Relaxed structures: P63/mmc ScAl3C3(0001) on Fd-3m Si(111)

4 cells of ScAl3C3(0001) on 3 of Si(111), with [2-1-10] along [1-21]; the film is strained by −0.5% and −0.5% in the plane and +0.3% along its normal. The learned potential PET-MAD placed the film on the substrate, for up to three pairs of terminations. DFT then relaxed up to 6 Å on each side of the interface, with the rest of the substrate held and the rest of the film rigid, and the same atoms of each slab alone.

The strained slab of P63/mmc ScAl3C3(0001) alone (36 Al, 36 C and 12 Sc atoms), relaxed in r2SCAN+rVV10:
84
Lattice="0 6.6516 0 -5.7604 -3.3258 0 0 0 38.4" pbc="T T F"
Sc -3.764 0.679 6.981
Sc -3.829 4.004 7.053
C -2.797 -0.984 8.019
C -2.797 2.341 8.02
C -5.506 0.679 8.152
C -5.492 -2.647 8.361
Al -1.656 0.679 8.701
Al -1.631 4.005 8.68
Al -4.727 -0.938 8.912
Al -4.727 2.295 8.912
Al -5.582 -2.647 10.733
Al -2.703 -0.982 10.849
C -1.751 0.679 10.805
Al -2.703 2.34 10.849
C -1.747 4.005 10.795
C -4.62 -0.975 10.893
Al -5.592 0.679 10.929
C -4.62 2.333 10.893
Al -4.624 -0.984 12.867
Al -1.744 0.679 12.867
Al -4.624 2.342 12.867
Al -1.744 4.005 12.867
C -5.583 -2.646 13.582
C -2.703 -0.983 13.582
C -5.583 0.68 13.582
C -2.703 2.343 13.582
Sc -3.663 0.68 15.04
Sc -0.783 2.343 15.04
Sc -3.663 4.005 15.04
Sc -0.783 5.668 15.04
C -4.622 -0.983 16.497
C -1.742 0.68 16.497
C -4.622 2.343 16.497
C -1.742 4.006 16.497
Al -5.582 -2.646 17.212
Al -2.701 -0.983 17.212
Al -5.582 0.679 17.212
Al -2.701 2.342 17.212
C -5.583 -2.647 19.226
Al -4.623 -0.984 19.226
C -2.703 -0.984 19.226
C -5.583 0.679 19.226
Al -1.743 0.679 19.226
Al -4.623 2.341 19.226
C -2.703 2.342 19.226
Al -1.743 4.004 19.226
Al -5.582 -2.647 21.24
Al -2.702 -0.984 21.24
Al -5.582 0.679 21.24
Al -2.702 2.342 21.24
C -4.623 -0.985 21.954
C -1.743 0.678 21.954
C -4.623 2.341 21.954
C -1.743 4.004 21.954
Sc -3.662 0.68 23.413
Sc -0.782 2.342 23.413
Sc -3.662 4.005 23.413
Sc -0.782 5.668 23.413
C -5.584 -2.646 24.872
C -2.704 -0.983 24.872
C -5.584 0.679 24.872
C -2.704 2.342 24.872
Al -4.624 -0.982 25.587
Al -1.744 0.681 25.587
Al -4.624 2.344 25.587
Al -1.744 4.007 25.587
Al -2.709 -0.984 27.613
C -1.736 0.679 27.558
Al -2.709 2.342 27.613
C -1.736 4.004 27.558
Al -5.574 -2.648 27.652
C -4.627 -0.985 27.652
Al -5.574 0.678 27.652
C -4.627 2.34 27.652
Al -1.85 0.68 29.524
Al -1.85 4.006 29.524
Al -4.519 -0.986 29.776
Al -4.519 2.34 29.776
C -2.605 -0.982 30.173
C -2.605 2.344 30.173
C -5.692 -2.646 30.384
C -5.692 0.679 30.384
Sc -0.934 2.345 31.431
Sc -0.934 5.671 31.431
